Relaxed structures from a DFT study of interstitial H in a stack of amorphous HfO2 between W(110) electrodes with 6.2 more O per nm²

They can include metastable forms and reference structures, such as a clean host or a free molecule. Learned potentials proposed many of the starting structures, and made any amorphous part.

A periodic cell (HHf52O118W80), relaxed in r2SCAN:
251
Lattice="10.3903 0 0 -0.9665 10.9352 0 -1.0394 0.0606 28.8357" pbc="T T T"
W 0.151 2.015 0.029
W 7.921 2.552 0.024
W 5.2 3.363 -0.003
W 7.718 5.359 -0.001
W 7.171 10.804 0.019
W 2.561 4.038 0.053
W -0.079 4.788 0.324
W 0.894 8.511 2.132
W 5.977 9.857 2.144
W 3.298 10.564 2.124
W 1.609 0.301 2.174
W 9.358 0.974 2.228
W 6.681 1.656 2.217
W 4.034 2.344 2.159
W 1.392 2.999 2.243
W 6.474 4.38 2.213
W 3.806 5.074 2.212
W 8.848 6.488 2.223
W 6.219 7.125 2.164
W 3.571 7.835 2.161
W 8.625 9.176 2.163
W 9.105 3.687 2.28
W 1.159 5.798 2.258
W 5.468 0.649 4.409
W 2.813 1.321 4.441
W 5.232 3.383 4.442
W 2.584 4.065 4.444
W 5.009 6.125 4.426
W 2.356 6.812 4.439
W -0.321 7.489 4.438
W 7.424 8.17 4.43
W 4.748 8.865 4.4
W 2.093 9.54 4.426
W -0.561 10.218 4.44
W 7.17 10.895 4.449
W 0.161 2.004 4.492
W 7.894 2.693 4.476
W -0.086 4.743 4.465
W 7.651 5.425 4.457
W 6.684 1.663 6.645
W 1.116 5.77 6.645
W 3.578 7.836 6.635
W 0.886 8.534 6.635
W 5.976 9.829 6.643
W 9.366 0.964 6.748
W 4.011 2.356 6.653
W 1.372 3.036 6.723
W 6.455 4.387 6.707
W 3.822 5.072 6.679
W 8.87 6.437 6.713
W 6.215 7.129 6.661
W 8.617 9.169 6.689
W 3.291 10.547 6.678
W 1.608 0.288 6.76
W 9.121 3.721 6.761
W 2.309 6.828 8.614
W 5.508 0.646 8.705
W 7.115 10.859 8.848
W 7.895 2.639 8.889
W 5.274 3.244 8.936
W 2.575 4.133 8.859
W 7.686 5.436 8.918
W 5.022 6.065 8.868
W -0.251 7.4 8.858
W 7.43 8.083 8.929
W 4.806 8.721 8.92
W -0.501 10.087 8.914
W 3.022 1.429 9.033
W 0.342 2.073 9.012
W 2.11 9.613 8.964
W 0.052 4.704 9.173
O 3.316 5.809 10.128
O 5.377 10.342 10.184
O 7.911 9.625 10.287
O 0.62 0.581 10.382
O 3.53 3.117 10.372
O 8.162 4.026 10.362
O 8.267 1.314 10.497
O 5.643 4.66 10.54
O 3.37 8.699 10.516
O 3.11 0.167 10.809
O 0.271 3.256 10.753
O -0.053 6.378 10.781
O 7.557 6.745 10.795
H 6.646 6.567 11.087
Hf 1.684 7.633 11.371
Hf 6.715 2.88 11.563
O -0.041 8.678 11.826
Hf 3.846 10.421 11.822
Hf 3.992 4.868 11.867
Hf 6.95 10.607 11.901
Hf 0.487 10.622 12.026
O 6.196 0.988 12.092
Hf 9.048 7.231 12.26
Hf -0.12 2.435 12.536
O 5.402 9.233 12.517
O 9.82 0.223 12.554
O 2.484 6.227 12.567
O 2.299 9.217 12.739
O 1.712 1.556 12.92
O 8.233 2.597 12.884
O 7.864 8.854 12.931
O 5.379 3.579 12.95
O 2.887 3.869 13.248
O 5.106 6.123 13.174
O -0.001 6.541 13.593
O 4.165 0.385 13.717
O 7.768 6.438 13.731
O -0.064 4.058 13.756
Hf 6.121 7.843 13.802
O 7.699 0.156 14.246
Hf 1.618 5.237 14.181
O 0.253 9.924 14.154
Hf 3.192 2.109 14.268
O -0.423 1.484 14.593
Hf 8.687 10.226 14.556
Hf 5.398 4.755 14.74
Hf 2.187 9.778 14.739
Hf 8.032 2.198 14.904
O 7.287 4.102 14.935
Hf 9.091 5.51 14.992
O 4.507 8.704 14.983
O 7.137 8.867 15.325
O 1.905 3.251 15.532
O 3.446 5.505 15.486
O 4.609 2.992 15.571
O 2.313 0.762 15.679
O 5.795 6.619 15.827
O 2.143 7.996 15.806
O 0.604 5.59 15.93
Hf 5.549 10.273 15.881
O -1.102 7.56 15.994
O 6.683 1.379 16.206
Hf 0.551 1.871 16.374
O 9.223 3.049 16.362
O 3.488 10.474 16.408
O 8.807 10.895 16.504
Hf 3.895 7.333 16.62
O 8.195 5.539 16.885
Hf 7.436 7.493 16.954
Hf 2.782 4.27 17.224
Hf 0.619 7.376 17.169
O 0.624 9.515 17.36
Hf 5.441 2.41 17.48
O 6.191 9.257 17.486
Hf 2.948 0.076 17.644
O 4.858 4.441 17.713
O 2.536 6.258 17.714
O 0.83 3.395 17.815
O 3.441 2.108 17.961
Hf 9.214 4.22 18.084
O 7.289 3.242 18.188
O 1.057 0.969 18.305
O -0.054 5.832 18.467
O 8.673 8.213 18.522
O 4.055 8.42 18.545
Hf -1.131 10.202 18.458
O 5.791 0.611 18.624
O 6.509 6.775 18.739
O 8.434 0.086 19.057
O 1.219 7.824 19.158
O 2.488 4.299 19.302
Hf 6.125 4.836 19.351
Hf 5.746 9.772 19.439
O 2.288 10.68 19.561
Hf 7.704 1.905 19.744
Hf 1.428 2.588 19.735
O -0.805 2.682 19.718
O 5.602 2.791 19.797
O 8.124 5.125 19.771
Hf 1.289 5.823 19.978
Hf 2.733 8.567 20.103
Hf 8.109 7.137 20.197
Hf 4.658 1.1 20.412
O -0.632 9.909 20.363
O 6.672 8.572 20.837
O 3.072 2.238 20.946
O 4.19 9.879 20.863
O 6.845 0.61 20.984
O 2.835 6.656 21.017
O -0.382 6.786 21.01
O 0.802 4.113 21.15
O 5.802 5.235 21.229
O 0.819 1.45 21.584
O 7.74 2.937 21.629
O 1.782 9.197 21.849
Hf 0.092 10.263 22.092
Hf -0.629 3.003 22.177
O 7.736 6.884 22.405
O 4.841 1.117 22.478
O 4.114 8.099 22.81
Hf 6.889 1.355 22.95
Hf 2.423 2.292 22.94
Hf 6.963 4.88 22.867
Hf 6.113 8.142 22.913
Hf 3.463 10.041 22.888
O 9.111 4.785 23.029
Hf 3.32 6.172 23.004
Hf -0.566 6.735 23.006
O 2.639 0.237 23.234
O 8.919 1.297 23.198
O -0.921 8.885 23.179
O 5.703 10.144 23.336
O 3.023 4.201 23.436
O 1.407 6.713 23.486
O 5.412 6.146 23.579
O 6.274 3.193 23.696
O 0.596 2.643 23.837
O 0.794 0.109 24.947
O 3.632 10.165 24.913
O 3.006 2.072 24.977
O 6.229 8.179 24.987
O 6.783 1.171 25.111
Hf -0.754 1.412 25.11
O 7.25 5.291 25.134
O -0.853 7.011 25.061
O 3.345 6.362 25.191
O 1.09 8.968 25.17
O 7.829 10.445 25.234
Hf -0.984 9.15 25.29
Hf 1.824 10.967 25.381
O 8.701 3.154 25.465
O 0.957 4.954 25.547
Hf 2.813 4.032 25.629
Hf 5.787 10.133 25.641
O 4.827 4.33 25.733
Hf 1.436 7.012 25.706
Hf 6.521 3.143 25.757
Hf 5.478 6.328 25.802
Hf -1.185 5.072 26.183
O -0.027 1.021 27.331
O 0.086 6.637 27.275
O 4.794 7.639 27.34
O 2.852 0.176 27.38
O 2.501 2.992 27.441
O 7.315 4.108 27.379
O 2.15 8.248 27.436
O -0.612 9.12 27.365
O 4.62 10.412 27.412
O 5.29 2.306 27.456
O 7.04 9.654 27.462
O -0.262 3.785 27.635
W 1.753 1.317 28.725
W -1.219 7.489 28.736
W 6.507 8.009 28.717
W 3.77 8.809 28.706
W 1.118 9.519 28.728
W -1.608 10.331 28.719
W 4.489 0.627 28.75
W 4.155 6.061 28.807
W 1.496 6.735 28.81

A periodic cell (HHf52O118W80), relaxed in r2SCAN:
251
Lattice="10.3903 0 0 -0.9665 10.9352 0 -1.0394 0.0606 28.8357" pbc="T T T"
W 0.159 2.026 0.035
W 7.926 2.562 0.026
W 5.212 3.375 -0.001
W 7.728 5.367 0.002
W 7.177 10.815 0.022
W 2.573 4.05 0.056
W -0.07 4.802 0.328
W 0.902 8.52 2.139
W 3.305 10.575 2.13
W 1.614 0.311 2.178
W 9.363 0.986 2.229
W 6.687 1.668 2.222
W 4.038 2.353 2.162
W 1.399 3.01 2.245
W 6.479 4.392 2.219
W 3.814 5.085 2.215
W 8.854 6.499 2.232
W 6.225 7.135 2.168
W 3.577 7.846 2.166
W 8.632 9.185 2.165
W 5.983 9.867 2.15
W 9.111 3.702 2.284
W 1.164 5.809 2.265
W 5.474 0.666 4.414
W 2.82 1.334 4.443
W 5.24 3.399 4.447
W 2.589 4.079 4.448
W 5.017 6.142 4.438
W 2.364 6.824 4.448
W -0.316 7.5 4.449
W 7.433 8.182 4.442
W 4.756 8.876 4.408
W 2.101 9.552 4.431
W -0.555 10.231 4.442
W 0.165 2.021 4.492
W 7.903 2.705 4.482
W -0.08 4.755 4.473
W 7.662 5.44 4.468
W 7.18 10.908 4.452
W 6.692 1.68 6.648
W 0.893 8.547 6.643
W 5.975 9.854 6.641
W 1.611 0.3 6.745
W 4.012 2.368 6.654
W 1.371 3.045 6.722
W 6.455 4.393 6.703
W 3.825 5.08 6.684
W 1.12 5.783 6.656
W 8.879 6.447 6.746
W 6.226 7.133 6.684
W 3.585 7.85 6.652
W 8.622 9.179 6.7
W 3.3 10.555 6.685
W 9.367 0.985 6.755
W 9.122 3.736 6.782
W 2.315 6.842 8.621
W 5.524 0.659 8.705
W 2.595 4.137 8.846
W 7.126 10.882 8.846
W 7.898 2.679 8.928
W 5.322 3.284 8.931
W 5.06 6.048 8.934
W -0.193 7.404 8.888
W 7.461 8.132 8.915
W 4.827 8.708 8.938
W -0.472 10.12 8.901
W 3.008 1.431 9.013
W 0.357 2.075 9.022
W 7.679 5.444 8.982
W 2.121 9.652 8.979
W 0.095 4.704 9.192
O 3.266 5.776 10.153
H 5.444 7.453 10.155
O 5.362 10.354 10.193
O 3.538 3.064 10.296
O 7.909 9.646 10.284
O 0.592 0.58 10.398
O 8.129 4.026 10.442
O 8.267 1.316 10.504
O 7.878 6.832 10.522
O 3.318 8.725 10.509
O 5.599 4.589 10.6
O 3.092 0.18 10.814
O 0.265 3.255 10.758
O 0.081 6.311 10.769
Hf 1.691 7.621 11.405
Hf 6.68 2.884 11.604
O -0.063 8.649 11.788
Hf 3.828 10.43 11.823
Hf 3.991 4.896 11.921
Hf 6.934 10.606 11.902
Hf 0.468 10.602 12.027
O 6.179 0.987 12.096
Hf 8.996 7.203 12.177
Hf -0.133 2.42 12.541
O 5.376 9.232 12.513
O 9.806 0.202 12.562
O 2.53 6.279 12.632
O 2.272 9.233 12.741
O 1.695 1.529 12.926
O 8.215 2.569 12.895
O 7.84 8.834 12.9
O 5.287 3.52 13.017
O 2.786 3.858 13.174
O 5.103 6.082 13.221
O -0.013 6.508 13.537
O 4.162 0.388 13.72
O 7.75 6.422 13.679
O -0.108 4.038 13.77
Hf 6.11 7.83 13.772
O 7.691 0.139 14.247
Hf 3.198 2.13 14.23
Hf 1.586 5.237 14.169
O 0.239 9.906 14.15
O -0.428 1.464 14.591
Hf 8.676 10.195 14.552
Hf 2.174 9.787 14.743
Hf 5.401 4.747 14.797
Hf 8.032 2.177 14.914
O 7.29 4.088 14.932
Hf 9.075 5.519 14.95
O 4.495 8.688 14.977
O 7.115 8.843 15.303
O 1.897 3.247 15.507
O 3.431 5.492 15.48
O 4.569 2.997 15.609
O 2.324 0.762 15.667
O 5.787 6.61 15.844
O 2.126 7.991 15.8
O 0.573 5.593 15.913
Hf 5.538 10.256 15.87
O -1.116 7.576 15.962
O 6.66 1.369 16.197
Hf 0.556 1.861 16.36
O 9.212 3 16.388
O 3.484 10.454 16.413
O 8.801 10.871 16.494
Hf 3.876 7.325 16.613
O 8.201 5.538 16.866
Hf 7.433 7.489 16.944
Hf 2.797 4.248 17.205
Hf 0.599 7.373 17.156
O 0.625 9.515 17.349
Hf 5.443 2.401 17.49
O 6.206 9.263 17.48
Hf 2.947 0.072 17.64
O 4.875 4.444 17.705
O 2.522 6.237 17.705
O 0.842 3.395 17.798
O 3.442 2.101 17.976
Hf 9.218 4.218 18.068
O 7.291 3.242 18.189
O 1.055 0.965 18.294
Hf -1.131 10.198 18.445
O -0.057 5.832 18.462
O 8.693 8.202 18.502
O 4.062 8.405 18.534
O 5.795 0.604 18.624
O 6.523 6.777 18.742
O 8.441 0.085 19.057
O 1.23 7.822 19.141
O 2.507 4.289 19.291
Hf 6.134 4.838 19.35
Hf 5.758 9.769 19.434
O 2.292 10.673 19.557
Hf 7.714 1.906 19.741
Hf 1.44 2.585 19.722
O -0.795 2.681 19.711
O 5.606 2.788 19.794
O 8.132 5.123 19.768
Hf 1.31 5.817 19.952
Hf 2.74 8.564 20.092
Hf 8.131 7.137 20.187
Hf 4.665 1.094 20.408
O -0.631 9.89 20.352
O 6.689 8.572 20.832
O 3.079 2.231 20.943
O 4.2 9.873 20.858
O 6.851 0.612 20.982
O 2.842 6.654 21.01
O -0.364 6.783 21.005
O 0.816 4.111 21.135
O 5.807 5.228 21.23
O 0.826 1.442 21.575
O 7.75 2.937 21.624
O 1.794 9.194 21.842
Hf 0.101 10.258 22.073
Hf -0.616 3.004 22.164
O 7.75 6.884 22.401
O 4.847 1.113 22.477
O 4.127 8.096 22.806
Hf 6.896 1.355 22.946
Hf 2.434 2.286 22.935
Hf 6.975 4.881 22.862
Hf 6.126 8.142 22.909
Hf 3.471 10.037 22.884
O 9.125 4.784 23.023
Hf 3.33 6.17 22.997
Hf -0.551 6.734 22.999
O 2.642 0.231 23.236
O 8.926 1.3 23.195
O -0.906 8.889 23.178
O 5.713 10.144 23.332
O 3.031 4.199 23.432
O 1.42 6.713 23.487
O 5.424 6.146 23.577
O 6.287 3.195 23.694
O 0.607 2.639 23.827
O 3.645 10.162 24.91
O 0.806 0.115 24.971
O 3.019 2.071 24.974
O 6.237 8.18 24.986
O 6.791 1.173 25.11
Hf -0.743 1.414 25.101
O 7.261 5.292 25.135
O -0.838 7.012 25.059
O 3.356 6.36 25.19
O 1.102 8.969 25.171
O 7.839 10.445 25.231
Hf -0.97 9.153 25.289
Hf 1.838 10.968 25.382
O 8.714 3.154 25.47
Hf 2.824 4.032 25.621
O 0.967 4.955 25.55
Hf 5.795 10.134 25.639
O 4.838 4.331 25.731
Hf 1.446 7.012 25.706
Hf 6.533 3.146 25.756
Hf 5.487 6.33 25.801
Hf -1.174 5.075 26.183
O -0.016 1.027 27.347
O 0.093 6.643 27.279
O 4.802 7.644 27.345
O 2.858 0.183 27.381
O 2.51 3.003 27.442
O 7.324 4.114 27.381
O 2.158 8.256 27.44
O -0.604 9.127 27.369
O 4.627 10.42 27.414
O 5.299 2.316 27.458
O 7.045 9.665 27.465
O -0.254 3.795 27.642
W 1.765 1.329 28.728
W -1.211 7.503 28.741
W 6.517 8.019 28.721
W 3.778 8.82 28.709
W 1.124 9.53 28.731
W -1.603 10.336 28.723
W 4.493 0.635 28.753
W 4.166 6.07 28.809
W 1.503 6.746 28.813

A periodic cell (HHf52O118W80), relaxed in r2SCAN:
251
Lattice="10.3903 0 0 -0.9665 10.9352 0 -1.0394 0.0606 28.8357" pbc="T T T"
W 0.12 2.041 0.035
W 7.885 2.578 0.028
W 5.168 3.389 -0.001
W 7.688 5.382 0.002
W 7.138 10.832 0.023
W 2.529 4.064 0.058
W -0.104 4.822 0.33
W 0.863 8.543 2.142
W 3.266 10.599 2.131
W 1.577 0.332 2.178
W 9.325 1.007 2.229
W 6.648 1.69 2.223
W 4.001 2.377 2.166
W 1.361 3.033 2.247
W 6.44 4.415 2.219
W 3.775 5.106 2.218
W 8.816 6.52 2.229
W 6.186 7.156 2.167
W 3.537 7.867 2.165
W 8.595 9.207 2.166
W 5.943 9.888 2.151
W 9.07 3.722 2.283
W 1.125 5.829 2.269
W 5.432 0.689 4.416
W 2.78 1.354 4.448
W 4.968 6.165 4.43
W 7.387 8.207 4.435
W 4.711 8.902 4.401
W 2.055 9.575 4.43
W -0.597 10.25 4.437
W 7.137 10.932 4.449
W 0.127 2.043 4.49
W 7.861 2.728 4.472
W 5.197 3.423 4.452
W 2.548 4.097 4.455
W -0.125 4.78 4.469
W 7.613 5.461 4.466
W 2.316 6.847 4.45
W -0.364 7.522 4.453
W 3.527 7.879 6.639
W 0.837 8.579 6.647
W 5.936 9.882 6.634
W 9.336 0.999 6.73
W 6.652 1.713 6.653
W 3.977 2.4 6.677
W 1.329 3.077 6.726
W 6.417 4.428 6.7
W 3.779 5.101 6.687
W 1.053 5.806 6.654
W 6.176 7.165 6.664
W 8.581 9.195 6.706
W 3.261 10.586 6.688
W 1.576 0.323 6.755
W 9.081 3.764 6.759
W 8.83 6.475 6.763
W 2.233 6.885 8.603
W 5.514 0.665 8.702
W 2.526 4.186 8.848
W 4.968 6.13 8.844
W 7.12 10.934 8.834
W 7.957 2.713 8.852
W -0.261 7.411 8.913
W 7.351 8.142 8.926
W 4.786 8.765 8.909
W -0.512 10.141 8.912
W 2.967 1.488 9
W 0.337 2.055 9.049
W 5.236 3.257 9.027
W 7.511 5.433 9.039
W 2.095 9.678 8.993
W -0.046 4.685 9.217
O 3.259 5.888 10.137
H 5.454 1.953 10.232
O 7.942 9.671 10.235
O 5.38 10.366 10.197
O 0.618 0.598 10.431
O 3.519 3.228 10.38
O 8.299 4.085 10.396
O 5.754 4.879 10.41
O 8.263 1.341 10.51
O 7.927 6.898 10.494
O 3.375 8.723 10.514
O 3.153 0.187 10.814
O 0.322 3.23 10.766
O 0.092 6.279 10.765
Hf 1.754 7.584 11.387
Hf 6.853 2.829 11.546
Hf 4.063 4.889 11.829
O -0.005 8.604 11.794
Hf 3.883 10.416 11.854
Hf 6.981 10.571 11.908
Hf 0.526 10.56 12.008
O 6.272 0.958 12.169
Hf 9.054 7.166 12.19
Hf -0.055 2.37 12.541
O 5.431 9.209 12.505
O 9.859 0.167 12.563
O 2.55 6.185 12.591
O 2.334 9.191 12.738
O 5.536 3.657 12.829
O 1.776 1.513 12.917
O 8.313 2.557 12.908
O 7.894 8.802 12.89
O 5.116 6.128 13.18
O 3.058 3.855 13.285
O 0.039 6.467 13.554
O 4.213 0.345 13.744
O 7.805 6.38 13.681
O 0.025 3.991 13.757
Hf 6.162 7.798 13.768
O 0.293 9.874 14.133
O 7.752 0.105 14.248
Hf 1.678 5.185 14.179
Hf 3.22 2.061 14.288
O -0.373 1.433 14.599
Hf 8.73 10.17 14.555
Hf 5.441 4.714 14.692
Hf 2.219 9.736 14.745
Hf 8.073 2.15 14.916
O 7.331 4.056 14.925
Hf 9.145 5.481 14.954
O 4.54 8.66 14.967
O 7.176 8.814 15.306
O 4.701 2.931 15.511
O 1.957 3.209 15.543
O 3.495 5.468 15.501
O 2.336 0.708 15.684
O 5.843 6.569 15.803
O 2.183 7.954 15.799
O 0.657 5.553 15.92
Hf 5.582 10.224 15.859
O -1.056 7.526 15.976
O 6.725 1.321 16.214
Hf 0.586 1.825 16.381
O 9.253 2.987 16.374
O 3.519 10.426 16.413
O -1.549 10.843 16.501
Hf 3.945 7.289 16.601
O 8.245 5.503 16.857
Hf 7.472 7.447 16.933
Hf 2.79 4.259 17.243
Hf 0.662 7.341 17.166
O 0.656 9.475 17.361
Hf 5.464 2.371 17.456
O 6.205 9.207 17.467
Hf 2.98 0.037 17.649
O 4.866 4.393 17.705
O 2.581 6.249 17.716
O 0.851 3.357 17.813
O 3.467 2.076 17.934
Hf 9.234 4.189 18.073
O 7.302 3.209 18.179
O 1.079 0.93 18.31
O -0.012 5.791 18.455
O 8.685 8.174 18.522
Hf -1.117 10.163 18.456
O 5.801 0.585 18.628
O 4.084 8.412 18.574
O 6.52 6.733 18.708
O 8.443 0.049 19.045
O 1.235 7.793 19.167
O 2.484 4.28 19.312
Hf 6.144 4.796 19.334
Hf 5.737 9.735 19.419
O 2.297 10.658 19.569
Hf 7.717 1.869 19.739
Hf 1.425 2.562 19.739
O -0.793 2.653 19.717
O 8.146 5.099 19.743
O 5.617 2.767 19.8
Hf 1.284 5.803 20.001
Hf 2.745 8.544 20.116
Hf 8.093 7.106 20.192
Hf 4.668 1.081 20.413
O -0.624 9.885 20.363
O 6.658 8.54 20.825
O 3.071 2.213 20.945
O 4.196 9.867 20.873
O 6.856 0.595 20.992
O 2.838 6.634 21.031
O -0.393 6.762 21.009
O 0.807 4.089 21.165
O 5.849 5.24 21.209
O 0.815 1.433 21.595
O 7.746 2.924 21.625
O 1.786 9.186 21.856
Hf 0.095 10.252 22.09
Hf -0.632 2.993 22.186
O 7.736 6.884 22.415
O 4.841 1.11 22.481
O 4.108 8.094 22.815
Hf 6.888 1.351 22.949
Hf 2.42 2.285 22.941
Hf 6.963 4.878 22.87
Hf 6.107 8.136 22.913
Hf 3.461 10.037 22.892
O 9.108 4.78 23.035
Hf 3.309 6.172 23.019
Hf -0.576 6.735 23.009
O 2.634 0.231 23.243
O 8.915 1.295 23.213
O -0.925 8.887 23.183
O 5.7 10.138 23.342
O 3.013 4.198 23.438
O 1.396 6.713 23.495
O 5.404 6.14 23.573
O 6.272 3.191 23.694
O 0.595 2.638 23.847
O 3.626 10.156 24.919
O 0.788 0.113 24.972
O 3.004 2.07 24.981
O 6.217 8.176 24.991
O 6.766 1.171 25.116
Hf -0.759 1.415 25.124
O 7.239 5.296 25.137
O -0.865 7.013 25.063
O 3.335 6.366 25.2
O 1.079 8.968 25.175
O 7.819 10.447 25.243
Hf -0.994 9.154 25.294
Hf 1.819 10.965 25.387
O 8.688 3.158 25.475
Hf 2.802 4.031 25.626
O 0.947 4.96 25.56
Hf 5.772 10.134 25.644
O 4.815 4.334 25.729
Hf 1.423 7.015 25.716
Hf 6.509 3.145 25.758
Hf 5.465 6.333 25.81
Hf -1.203 5.082 26.184
O -0.054 1.046 27.341
O 0.062 6.659 27.28
O 4.77 7.661 27.342
O 2.818 0.198 27.386
O 2.469 3.014 27.446
O 7.286 4.126 27.383
O 2.124 8.271 27.445
O -0.637 9.144 27.373
O 4.592 10.437 27.414
O 5.258 2.327 27.462
O 7.01 9.678 27.471
O -0.291 3.81 27.645
W 1.727 1.347 28.731
W -1.247 7.518 28.744
W 6.475 8.034 28.724
W 3.745 8.835 28.711
W 1.087 9.543 28.735
W -1.638 10.355 28.726
W 4.455 0.65 28.752
W 4.124 6.086 28.809
W 1.465 6.764 28.821
